Relaxed structures from a DFT study of atomic H adsorbed on Ir(111) precovered with 7.8 NH per nm²

They can include metastable forms and reference structures, such as a clean host or a free molecule. Learned potentials proposed many of the starting structures, and made any amorphous part.

A slab (H9Ir96N8), relaxed in rev-vdW-DF2 with the first 64 atoms held:
113
Lattice="10.9144 0 0 -5.4572 9.4522 0 0 0 27.5" pbc="T T F"
Ir 1.364 0.788 6
Ir 4.093 0.788 6
Ir 6.822 0.788 6
Ir 9.55 0.788 6
Ir 0 3.151 6
Ir 2.729 3.151 6
Ir 5.457 3.151 6
Ir 8.186 3.151 6
Ir -1.364 5.514 6
Ir 1.364 5.514 6
Ir 4.093 5.514 6
Ir 6.822 5.514 6
Ir -2.729 7.877 6
Ir 0 7.877 6
Ir 2.729 7.877 6
Ir 5.457 7.877 6
Ir 0 0 8.228
Ir 2.729 0 8.228
Ir 5.457 0 8.228
Ir 8.186 0 8.228
Ir -1.364 2.363 8.228
Ir 1.364 2.363 8.228
Ir 4.093 2.363 8.228
Ir 6.822 2.363 8.228
Ir -2.729 4.726 8.228
Ir 0 4.726 8.228
Ir 2.729 4.726 8.228
Ir 5.457 4.726 8.228
Ir -4.093 7.089 8.228
Ir -1.364 7.089 8.228
Ir 1.364 7.089 8.228
Ir 4.093 7.089 8.228
Ir 0 1.575 10.456
Ir 2.729 1.575 10.456
Ir 5.457 1.575 10.456
Ir 8.186 1.575 10.456
Ir -1.364 3.938 10.456
Ir 1.364 3.938 10.456
Ir 4.093 3.938 10.456
Ir 6.822 3.938 10.456
Ir -2.729 6.301 10.456
Ir 0 6.301 10.456
Ir 2.729 6.301 10.456
Ir 5.457 6.301 10.456
Ir -4.093 8.665 10.456
Ir -1.364 8.665 10.456
Ir 1.364 8.665 10.456
Ir 4.093 8.665 10.456
Ir 1.364 0.788 12.684
Ir 4.093 0.788 12.684
Ir 6.822 0.788 12.684
Ir 9.55 0.788 12.684
Ir 0 3.151 12.684
Ir 2.729 3.151 12.684
Ir 5.457 3.151 12.684
Ir 8.186 3.151 12.684
Ir -1.364 5.514 12.684
Ir 1.364 5.514 12.684
Ir 4.093 5.514 12.684
Ir 6.822 5.514 12.684
Ir -2.729 7.877 12.684
Ir 0 7.877 12.684
Ir 2.729 7.877 12.684
Ir 5.457 7.877 12.684
Ir 2.741 0.003 14.923
Ir 5.452 0.004 14.921
Ir 4.095 2.345 14.893
Ir 9.551 2.346 14.886
Ir 1.369 2.353 14.919
Ir 6.828 2.352 14.915
Ir -2.719 4.742 14.902
Ir -0.002 4.737 14.903
Ir 2.744 4.727 14.873
Ir 5.449 4.723 14.872
Ir -4.096 7.11 14.916
Ir -1.359 7.074 14.915
Ir 1.372 7.108 14.914
Ir 4.096 7.076 14.905
Ir -5.446 9.449 14.926
Ir 2.729 9.445 14.93
Ir -1.357 3.929 17.096
Ir 4.105 3.941 17.099
Ir 1.396 3.97 17.059
Ir 6.808 3.966 17.061
Ir 4.104 8.585 17.134
Ir -0.022 1.597 17.193
Ir 2.768 1.618 17.226
Ir 5.443 1.616 17.226
Ir 8.235 1.599 17.191
Ir 2.796 6.286 17.171
Ir 5.411 6.277 17.163
Ir -4.144 8.667 17.226
Ir -1.351 8.656 17.198
Ir 1.437 8.671 17.234
Ir -2.715 6.218 17.257
Ir -0.002 6.215 17.257
N 1.344 0.835 18.44
N 6.869 0.839 18.44
N 1.467 5.432 18.439
N 6.737 5.43 18.439
N 0.043 7.849 18.415
N -2.748 7.855 18.414
N -1.352 2.454 18.463
N 4.103 2.48 18.487
H 4.113 8.601 18.747
H -2.747 7.866 19.441
H 0.035 7.858 19.442
H 1.311 0.841 19.466
H 6.897 0.846 19.466
H -1.351 2.413 19.489
H 4.103 2.478 19.513
H 1.46 5.413 19.462
H 6.744 5.413 19.463
